Relaxed crystal structures

VBr5 (Pmmn), relaxed in r2SCAN+D4:
{"group": "Pmmn", "origin": 2, "cell": {"a": 7.798, "b": 8.137, "c": 6.259}, "sites": [["V", "2a", 0.25, 0.25, 0.1535], ["Br", "2a", 0.25, 0.25, 0.7926], ["Br", "4e", 0.25, 0.5385, 0.2024], ["Br", "4f", 0.5297, 0.25, 0.2942]]}

VCl5 (C2/m), relaxed in r2SCAN+D4:
{"group": "C2/m", "cell": {"a": 5.993, "b": 17.219, "c": 5.667, "beta": 88.44}, "sites": [["V", "4g", 0, 0.1109, 0], ["Cl", "4i", 0.1512, 0, 0.2186], ["Cl", "8j", 0.1626, 0.1886, 0.2381], ["Cl", "8j", 0.7012, 0.0987, 0.2332]]}

VBr5 (C2/m), relaxed in r2SCAN+D4:
{"group": "C2/m", "cell": {"a": 6.358, "b": 18.149, "c": 5.977, "beta": 88.71}, "sites": [["V", "4g", 0, 0.1113, 0], ["Br", "4i", 0.1523, 0, 0.2235], ["Br", "8j", 0.1647, 0.1906, 0.2441], ["Br", "8j", 0.6947, 0.0998, 0.2363]]}

VBr4F (Fmm2), relaxed in r2SCAN+D4:
{"group": "Fmm2", "cell": {"a": 10.601, "b": 15.942, "c": 13.436}, "sites": [["V", "4a", 0, 0, 0.1675], ["V", "8c", 0, 0.1217, 0.9174], ["F", "4a", 0, 0, 0.8886], ["F", "8c", 0, 0.0778, 0.0552], ["Br", "8d", 0.2248, 0, 0.1572], ["Br", "16e", 0.2225, 0.11, 0.9257], ["Br", "8c", 0, 0.1131, 0.2757], ["Br", "8c", 0, 0.2558, 0.9856], ["Br", "8c", 0, 0.1535, 0.7494]]}

VIOF6 (P-1), relaxed in r2SCAN+D4:
{"group": "P-1", "cell": {"a": 5.477, "b": 6.35, "c": 8.46, "alpha": 91.42, "beta": 93.89, "gamma": 91.02}, "sites": [["V", "2i", -0.0454, 0.1492, 0.8365], ["O", "2i", -0.0168, 0.1614, 0.6559], ["I", "2i", 0.4404, 0.3373, 0.247], ["F", "2i", 0.0875, 0.8972, 0.8865], ["F", "2i", 0.7598, 0.3732, 0.8777], ["F", "2i", 0.2142, 0.2889, -0.0793], ["F", "2i", 0.3498, 0.0067, 0.1654], ["F", "2i", 0.582, 0.5751, 0.361], ["F", "2i", 0.6366, 0.1798, 0.3886]]}

VBrOF6 (P-1), relaxed in r2SCAN+D4:
{"group": "P-1", "cell": {"a": 5.678, "b": 7.387, "c": 6.752, "alpha": 96.18, "beta": 87.56, "gamma": 93.76}, "sites": [["V", "2i", -0.0119, 0.1641, 0.8294], ["O", "2i", 0.0415, 0.2064, 0.6106], ["Br", "2i", 0.4213, 0.2399, 0.2421], ["F", "2i", 0.0853, 0.935, 0.8366], ["F", "2i", 0.8339, 0.3466, 0.9425], ["F", "2i", 0.2627, 0.2572, -0.0548], ["F", "2i", 0.3194, -0.041, 0.2011], ["F", "2i", 0.5143, 0.4724, 0.2761], ["F", "2i", 0.5394, 0.1971, 0.4654]]}

VBrOF6 (P-1), relaxed in r2SCAN+D4:
{"group": "P-1", "cell": {"a": 5.045, "b": 7.674, "c": 7.091, "alpha": 101.77, "beta": 89.59, "gamma": 88.09}, "sites": [["V", "2i", -0.0349, 0.1713, 0.8638], ["O", "2i", 0.0974, 0.273, 0.7218], ["Br", "2i", 0.3618, 0.2601, 0.2977], ["F", "2i", 0.2151, 0.0135, 0.917], ["F", "2i", 0.6439, 0.2627, 0.9048], ["F", "2i", 0.0566, 0.3157, 0.1015], ["F", "2i", 0.1652, 0.018, 0.3184], ["F", "2i", 0.514, 0.4595, 0.2853], ["F", "2i", 0.6012, 0.2039, 0.4554]]}

VOICl6 (P-1), relaxed in r2SCAN+D4:
{"group": "P-1", "cell": {"a": 6.36, "b": 9.478, "c": 8.819, "alpha": 110.31, "beta": 100.3, "gamma": 95.92}, "sites": [["V", "2i", 0.9637, 0.1284, 0.8402], ["O", "2i", 0.0727, 0.1989, 0.7325], ["I", "2i", 0.4694, 0.3167, 0.2963], ["Cl", "2i", 0.2172, 0.0053, 0.9215], ["Cl", "2i", 0.6644, 0.2229, 0.8543], ["Cl", "2i", 0.1047, 0.3368, 0.1051], ["Cl", "2i", 0.2228, 0.0959, 0.3717], ["Cl", "2i", 0.6539, 0.5208, 0.2498], ["Cl", "2i", 0.7823, 0.303, 0.4819]]}

VOIBr6 (P-1), relaxed in r2SCAN+D4:
{"group": "P-1", "cell": {"a": 6.776, "b": 9.936, "c": 9.121, "alpha": 109.71, "beta": 99.67, "gamma": 97.75}, "sites": [["V", "2i", 0.9674, 0.1297, 0.8419], ["O", "2i", 0.0742, 0.2007, 0.7397], ["I", "2i", 0.473, 0.3208, 0.3001], ["Br", "2i", 0.2225, 0.0081, 0.9231], ["Br", "2i", 0.6727, 0.2303, 0.8586], ["Br", "2i", 0.1065, 0.3415, 0.1162], ["Br", "2i", 0.2246, 0.0956, 0.3805], ["Br", "2i", 0.6631, 0.5347, 0.253], ["Br", "2i", 0.7939, 0.3019, 0.4831]]}

VOBr2 (Imm2), relaxed in r2SCAN+D4:
{"group": "Imm2", "cell": {"a": 3.574, "b": 12.887, "c": 3.743}, "sites": [["V", "2a", 0, 0, 0.05], ["O", "2a", 0, 0, 0.4835], ["Br", "4d", 0, 0.6375, 0.473]]}
